Relaxed crystal structures

SnGe2P4 (I-4), relaxed in r2SCAN:
{"group": "I-4", "cell": {"a": 5.434, "c": 10.589}, "sites": [["Sn", "2a", 0, 0, 0], ["Ge", "2b", 0, 0, 0.5], ["Ge", "2c", 0, 0.5, 0.25], ["P", "8g", 0.2176, 0.2516, 0.6419]]}

SnGe2N4 (I-4), relaxed in r2SCAN:
{"group": "I-4", "cell": {"a": 4.659, "c": 8.59}, "sites": [["Sn", "2a", 0, 0, 0], ["Ge", "2b", 0, 0, 0.5], ["Ge", "2c", 0, 0.5, 0.25], ["N", "8g", 0.2567, 0.2056, 0.623]]}

HgP2N4 (I-4), relaxed in r2SCAN:
{"group": "I-4", "cell": {"a": 4.768, "c": 7.333}, "sites": [["Hg", "2a", 0, 0, 0], ["P", "2b", 0, 0, 0.5], ["P", "2c", 0, 0.5, 0.25], ["N", "8g", 0.249, 0.1343, 0.6263]]}

InGePN4 (I-4), relaxed in r2SCAN:
{"group": "I-4", "cell": {"a": 4.831, "c": 7.457}, "sites": [["In", "2a", 0, 0, 0], ["Ge", "2b", 0, 0, 0.5], ["P", "2c", 0, 0.5, 0.25], ["N", "8g", 0.2725, 0.1736, 0.6328]]}

InGePN4 (I-4), relaxed in r2SCAN:
{"group": "I-4", "cell": {"a": 4.613, "c": 8.16}, "sites": [["In", "2a", 0, 0, 0], ["P", "2b", 0, 0, 0.5], ["Ge", "2c", 0, 0.5, 0.25], ["N", "8g", 0.2318, 0.1757, 0.6172]]}

InSnPN4 (I-4), relaxed in r2SCAN:
{"group": "I-4", "cell": {"a": 5.042, "c": 7.609}, "sites": [["In", "2a", 0, 0, 0], ["Sn", "2b", 0, 0, 0.5], ["P", "2c", 0, 0.5, 0.25], ["N", "8g", 0.2963, 0.1875, 0.6368]]}

GaSnPN4 (I-4), relaxed in r2SCAN:
{"group": "I-4", "cell": {"a": 4.802, "c": 7.572}, "sites": [["Ga", "2a", 0, 0, 0], ["Sn", "2b", 0, 0, 0.5], ["P", "2c", 0, 0.5, 0.25], ["N", "8g", 0.3083, 0.2134, 0.6332]]}
